Relaxed structures from a DFT study of these cases:
- a (110) superlattice of perovskite SrTiO3 and BaTiO3; 1 and 1 cation planes in turn, stress-free
- perovskite BaTiO3; stress-free

They can include metastable forms, forms that only their symmetry keeps from distorting, and reference structures, such as a clean host or a free molecule. Many lattices were held, and may come from another functional. Learned potentials proposed many of the starting structures, and made any amorphous part.

A crystal, started in the perovskite structure (BaSrTi2O6), relaxed in PBEsol with the lattice free:
{"group": "Pm", "cell": {"a": 3.924, "b": 5.58, "c": 5.593, "beta": 90.08}, "sites": [["Ba", "1b", 0.9968, 0.5, 0.5052], ["O", "1a", 0.0035, 0, 0.4905], ["O", "1b", 0.0036, 0.5, 0.9949], ["O", "2c", 0.5025, 0.2479, 0.239], ["O", "2c", 0.5026, 0.2451, 0.7464], ["Sr", "1a", 0.9938, 0, 0.0128], ["Ti", "1a", 0.4923, 0, 0.5163], ["Ti", "1b", 0.4914, 0.5, 0.0142]]}

A crystal, started in the perovskite structure (BaSrTi2O6), relaxed in r2SCAN+rVV10 with the lattice free:
{"group": "Pm", "cell": {"a": 3.931, "b": 5.594, "c": 5.606, "beta": 90.08}, "sites": [["Ba", "1b", 0.9972, 0.5, 0.5047], ["O", "1a", 0.0033, 0, 0.4915], ["O", "1b", 0.0034, 0.5, 0.9953], ["O", "2c", 0.5019, 0.2481, 0.2387], ["O", "2c", 0.502, 0.2442, 0.7469], ["Sr", "1a", 0.9951, 0, 0.0113], ["Ti", "1a", 0.4929, 0, 0.5164], ["Ti", "1b", 0.4921, 0.5, 0.0143]]}

A crystal, started in the perovskite structure (BaSrTi2O6), relaxed in LDA with the lattice free:
{"group": "Pm", "cell": {"a": 3.891, "b": 5.523, "c": 5.528, "beta": 90.02}, "sites": [["Ba", "1b", 0.9981, 0.5, 0.5037], ["O", "1a", 0.001, 0, 0.4931], ["O", "1b", 0.001, 0.5, 0.9966], ["O", "2c", 0.5008, 0.2468, 0.2414], ["O", "2c", 0.5009, 0.2457, 0.7491], ["Sr", "1a", 0.9966, 0, 0.009], ["Ti", "1a", 0.4959, 0, 0.5113], ["Ti", "1b", 0.4956, 0.5, 0.0099]]}
